Relaxed structures: In0.25Al0.1875Ga0.5625As/Al0.875Ga0.125As0.75Sb0.25 on GaAs(001)

Each layer is strained to the substrate's lattice, and an alloy is one quasirandom cell.

A superlattice of the two layers (Al26As41Ga15In7Sb7), relaxed in r2SCAN:
96
Lattice="7.9917 0 0 0 7.9917 0 0 0 35.3396" pbc="T T T"
Ga 0.013 4.038 0.667
In 0.002 7.973 0.708
Ga 3.99 4.097 0.795
In 4.007 7.887 0.823
As 1.957 4.116 2.138
As 6.044 4.026 2.174
As 1.968 7.876 2.357
As 6.036 7.988 2.411
In 1.972 2.06 3.711
Al 6.027 2.065 3.691
Al 6.039 5.945 3.718
Ga 1.945 5.932 3.757
As 4.001 5.881 5.073
As 4.101 2.108 5.152
As 7.978 5.974 5.219
As 7.895 2.007 5.26
Ga 4.01 4.014 6.622
Ga 7.98 3.999 6.647
In 4.012 7.97 6.614
Ga 7.98 7.979 6.657
As 2.003 3.993 8.026
As 5.99 3.998 8.042
As 1.919 0.001 8.153
As 6.08 7.983 8.174
Ga 1.984 2.047 9.509
Al 6.01 2.043 9.499
Ga 1.982 5.945 9.503
Ga 6.008 5.94 9.49
As 4.006 2.09 10.889
As 7.983 2.108 10.929
As 4.013 5.907 10.872
As 7.972 5.886 10.907
Ga 4.023 4.009 12.394
Ga 7.966 4.01 12.439
In 4.031 7.985 12.405
In 7.951 7.98 12.42
As 2.011 4.077 13.776
As 5.98 3.991 13.91
As 2.003 7.897 13.957
As 5.982 0.012 14.1
Ga 2.017 5.939 15.341
In 1.999 2.042 15.369
Al 5.984 2.041 15.434
Al 5.977 5.956 15.401
As 0.031 5.964 16.758
As 3.966 5.965 16.824
As 4.057 2.015 16.927
As 7.919 2.011 16.913
Al 0.073 4.039 18.241
Al 0.08 7.935 18.216
Ga 3.937 4.014 18.312
Al 3.903 7.966 18.262
As 1.97 4.02 19.745
Sb 6.023 4.046 19.834
Sb 6.007 7.93 19.793
As 1.971 7.959 19.76
Al 1.913 2.012 21.13
Al 1.985 5.969 21.235
Al 6.127 1.979 21.366
Al 5.987 6.003 21.517
As 0.094 2.021 22.778
Sb 3.95 2.012 22.753
As 0.071 5.971 22.789
As 3.909 5.957 22.785
Al 3.858 7.89 24.237
Al 0.119 7.991 24.158
Al 0.026 4 24.253
Al 3.977 4.075 24.337
Sb 6.001 0.003 25.694
As 1.979 4.006 25.722
As 6.014 4.014 25.717
As 1.968 7.98 25.726
Al 1.994 2.001 27.112
Al 1.986 5.991 27.128
Al 5.991 2.099 27.24
Ga 6.006 5.929 27.242
As 0.05 2.003 28.591
As 3.94 2.008 28.588
As 0.053 5.991 28.592
As 3.946 5.987 28.594
Al 3.893 0.006 30.015
Al 0.122 4.008 29.981
Ga 3.879 3.993 30.018
Al 0.09 7.98 30.005
As 1.976 4.016 31.533
Sb 6.005 4.006 31.476
As 1.983 7.973 31.551
Sb 5.995 7.983 31.553
Al 1.919 2.016 32.932
Al 1.999 5.973 33.013
Al 6.109 2.035 33.127
Al 5.973 5.956 33.165
As 0.071 2.089 34.53
Sb 3.96 2.073 34.55
As 0.02 5.919 34.468
As 3.96 5.909 34.507
